Relaxed surfaces of GaN (P42/mnm)

Miller indices refer to the conventional cell with roughly a = 5.5 Å, c = 3.2 Å. A slab's termination, or an adsorbate's site, needn't be the most stable one. Unless it was free, the lattice is the bulk crystal's, which may come from another functional.

A (100) slab (8 Ga and 8 N atoms), relaxed in r2SCAN:
16
Lattice="3.1825 0 0 0 5.468 0 0 0 22.9169" pbc="T T F"
N 0 1.763 7.099
Ga 0 3.559 7.303
Ga 1.591 0.991 7.696
N 1.591 4.486 7.707
N 1.591 0.981 9.761
Ga 1.591 4.524 9.758
N 0 3.716 10.438
Ga 0 1.746 10.474
Ga 0 3.722 12.443
N 0 1.752 12.479
Ga 1.591 0.944 13.159
N 1.591 4.487 13.156
N 1.591 0.982 15.21
Ga 1.591 4.477 15.221
Ga 0 1.909 15.613
N 0 3.705 15.818

A (100) slab with H added as an adsorbate (16 Ga, 1 H and 16 N atoms, net moment 1 μB), relaxed in r2SCAN with the first 16 atoms held:
33
Lattice="3.1825 5.468 0 -3.1825 5.468 0 0 0 22.9169" pbc="T T F"
N 0 1.763 5.849
N 0 7.231 5.849
Ga 0 3.559 6.053
Ga 0 9.027 6.053
Ga -1.591 6.459 6.446
Ga 1.591 6.459 6.446
N -1.591 4.486 6.457
N 1.591 4.486 6.457
Ga -1.591 4.524 8.508
Ga 1.591 4.524 8.508
N -1.591 6.449 8.511
N 1.591 6.449 8.511
Ga 0 1.746 9.224
N 0 3.716 9.188
Ga 0 7.214 9.224
N 0 9.184 9.188
N 0 1.749 11.209
Ga 0 3.717 11.18
N 0 7.214 11.232
Ga 0 9.179 11.197
N -1.583 4.48 11.922
N 1.583 4.48 11.922
Ga -1.607 6.441 11.946
Ga 1.607 6.441 11.946
Ga -1.622 4.486 13.929
Ga 1.622 4.486 13.928
N -1.607 6.454 13.955
N 1.607 6.454 13.955
Ga 0 7.349 14.352
N 0 9.155 14.572
N 0 3.715 14.659
Ga 0 1.703 14.887
H 0 4.005 15.639

A (100) slab with H added as an adsorbate (16 Ga, 1 H and 16 N atoms, net moment 1 μB), relaxed in r2SCAN with the first 16 atoms held:
33
Lattice="3.1825 5.468 0 -3.1825 5.468 0 0 0 22.9169" pbc="T T F"
N 0 1.763 5.849
N 0 7.231 5.849
Ga 0 3.559 6.053
Ga 0 9.027 6.053
Ga -1.591 6.459 6.446
Ga 1.591 6.459 6.446
N -1.591 4.486 6.457
N 1.591 4.486 6.457
Ga -1.591 4.524 8.508
Ga 1.591 4.524 8.508
N -1.591 6.449 8.511
N 1.591 6.449 8.511
Ga 0 1.746 9.224
N 0 3.716 9.188
Ga 0 7.214 9.224
N 0 9.184 9.188
N 0.001 1.758 11.213
Ga 0 3.723 11.182
N 0 7.217 11.236
Ga 0.001 9.181 11.189
N -1.59 4.491 11.903
N 1.591 4.492 11.902
Ga -1.608 6.447 11.951
Ga 1.609 6.448 11.951
Ga -1.63 4.479 13.922
Ga 1.634 4.48 13.922
N -1.606 6.433 13.96
N 1.609 6.435 13.96
N 0.002 3.603 14.384
Ga 0.001 7.328 14.361
N 0.001 9.136 14.566
Ga 0.002 1.715 14.851
H 0.003 1.542 16.393

A (100) slab (16 Ga and 16 N atoms), relaxed in r2SCAN with the first 16 atoms held:
32
Lattice="3.1825 5.468 0 -3.1825 5.468 0 0 0 22.9169" pbc="T T F"
N 0 1.763 5.849
N 0 7.231 5.849
Ga 0 3.559 6.053
Ga 0 9.027 6.053
Ga -1.591 6.459 6.446
Ga 1.591 6.459 6.446
N -1.591 4.486 6.457
N 1.591 4.486 6.457
Ga -1.591 4.524 8.508
Ga 1.591 4.524 8.508
N -1.591 6.449 8.511
N 1.591 6.449 8.511
Ga 0 1.746 9.224
N 0 3.716 9.188
Ga 0 7.214 9.224
N 0 9.184 9.188
N 0 1.752 11.229
Ga 0 3.721 11.194
N 0 7.22 11.229
Ga 0 9.189 11.194
N -1.591 4.486 11.907
N 1.591 4.486 11.907
Ga -1.591 6.412 11.911
Ga 1.591 6.412 11.911
Ga -1.592 4.475 13.972
Ga 1.591 4.475 13.972
N -1.591 6.449 13.962
N 1.591 6.449 13.962
Ga 0 1.908 14.366
Ga 0 7.376 14.366
N 0 3.705 14.572
N 0 9.173 14.574
